Relaxed structures: P42/mnm GeO2(110) on Pmc21 AlInN2(010) [wurtzite (10-10)]

4 cells of GeO2(110) on 4 of AlInN2(010), with [1-10] along [10-1]; the film is strained by +2.5% and −3.7% in the plane and +1.1% along its normal. The learned potential PET-MAD placed the film on the substrate, for up to three pairs of terminations. DFT then relaxed up to 6 Å on each side of the interface, with the rest of the substrate held and the rest of the film rigid, and the same atoms of each slab alone.

The strained slab of P42/mnm GeO2(110) alone (48 Ge and 96 O atoms), relaxed in r2SCAN+rVV10:
144
Lattice="3.288 5.3682 0 -9.8641 5.3682 0 0 0 32" pbc="T T F"
O -0.376 2.464 6.884
O -2.841 3.806 6.879
O -5.306 5.149 6.879
O -7.771 6.489 6.882
O -0.187 0.109 8.004
O -2.654 1.45 8.001
Ge 0.859 1.793 7.969
O -5.121 2.794 8.003
Ge -1.61 3.137 7.97
O 1.901 3.48 8.005
O -7.585 4.138 8.002
Ge -4.073 4.478 7.967
O -0.565 4.823 8.002
Ge -6.537 5.819 7.97
O -3.033 6.166 8.002
O -5.5 7.505 8.003
Ge 1.267 5.149 8.283
Ge -1.2 6.491 8.282
Ge -3.667 7.834 8.282
Ge -6.13 9.175 8.284
O -0.374 2.464 9.335
O -2.844 3.807 9.338
O -5.303 5.149 9.338
O -7.772 6.49 9.336
O 1.268 5.15 10.089
O -1.198 6.496 10.089
O -3.663 7.836 10.088
O -6.13 9.178 10.089
Ge -0.374 2.463 11.213
Ge -2.839 3.807 11.214
Ge -5.306 5.149 11.214
Ge -7.771 6.491 11.213
O 0.23 0.73 11.281
O -2.239 2.072 11.28
O 1.49 2.856 11.285
O -4.703 3.415 11.28
O -0.974 4.197 11.286
Ge 2.501 4.479 11.332
O -7.17 4.756 11.281
O -3.441 5.54 11.284
Ge 0.035 5.821 11.332
O -5.907 6.882 11.284
Ge -2.431 7.164 11.332
Ge -4.897 8.506 11.332
O 1.269 5.152 12.504
O -1.197 6.494 12.504
O -3.663 7.836 12.504
O -6.13 9.178 12.504
O -0.376 2.468 13.208
O -2.842 3.81 13.208
O -5.308 5.152 13.208
O -7.774 6.494 13.208
O -0.166 0.164 14.428
O -2.632 1.506 14.428
Ge 0.857 1.797 14.428
O -5.098 2.849 14.428
Ge -1.609 3.139 14.428
O 1.881 3.429 14.428
O -7.564 4.191 14.428
Ge -4.075 4.481 14.428
O -0.585 4.771 14.428
Ge 1.269 5.151 14.428
Ge -6.541 5.823 14.428
O -3.051 6.113 14.428
Ge -1.197 6.493 14.428
O -5.517 7.455 14.428
Ge -3.663 7.835 14.428
Ge -6.129 9.177 14.428
O -0.375 2.468 15.649
O -2.841 3.81 15.649
O -5.308 5.152 15.649
O -7.774 6.494 15.649
O 1.268 5.152 16.352
O -1.198 6.494 16.352
O -3.664 7.836 16.352
O -6.13 9.178 16.352
O 0.237 0.745 17.573
O -2.229 2.087 17.573
Ge -0.375 2.467 17.573
O 1.478 2.848 17.573
O -4.695 3.429 17.573
Ge -2.841 3.809 17.573
O -0.988 4.191 17.573
Ge 2.501 4.481 17.573
O -7.161 4.771 17.573
Ge -5.307 5.151 17.573
O -3.454 5.533 17.573
Ge 0.035 5.823 17.573
Ge -7.773 6.493 17.573
O -5.92 6.875 17.573
Ge -2.431 7.165 17.573
Ge -4.897 8.507 17.573
O 1.269 5.152 18.794
O -1.197 6.494 18.794
O -3.663 7.836 18.794
O -6.13 9.178 18.794
O -0.376 2.468 19.497
O -2.842 3.81 19.497
O -5.308 5.152 19.497
O -7.774 6.494 19.497
O -0.156 0.173 20.719
O -2.623 1.516 20.719
Ge 0.857 1.795 20.665
O -5.088 2.858 20.719
Ge -1.609 3.137 20.665
O 1.87 3.417 20.715
O -7.554 4.199 20.719
Ge -4.075 4.479 20.665
O -0.596 4.759 20.715
Ge -6.541 5.821 20.665
O -3.062 6.101 20.715
O -5.528 7.443 20.715
Ge 1.268 5.15 20.778
Ge -1.198 6.492 20.778
Ge -3.664 7.834 20.778
Ge -6.13 9.176 20.778
O -0.375 2.468 21.911
O -2.841 3.81 21.911
O -5.307 5.152 21.911
O -7.773 6.494 21.911
O 1.266 5.145 22.663
O -1.2 6.487 22.663
O -3.666 7.83 22.663
O -6.132 9.172 22.663
Ge -0.376 2.463 23.716
Ge -2.842 3.805 23.716
Ge -5.308 5.147 23.716
Ge -7.774 6.489 23.716
O 0.256 0.794 24.006
O -2.209 2.136 24.006
O 1.455 2.788 24.016
O -4.676 3.478 24.006
O -1.011 4.13 24.016
Ge 2.5 4.476 24.024
O -7.142 4.82 24.006
O -3.477 5.472 24.016
Ge 0.034 5.818 24.024
O -5.943 6.814 24.016
Ge -2.432 7.16 24.024
Ge -4.898 8.502 24.024
O 1.269 5.149 25.119
O -1.198 6.491 25.119
O -3.663 7.833 25.119
O -6.13 9.175 25.119
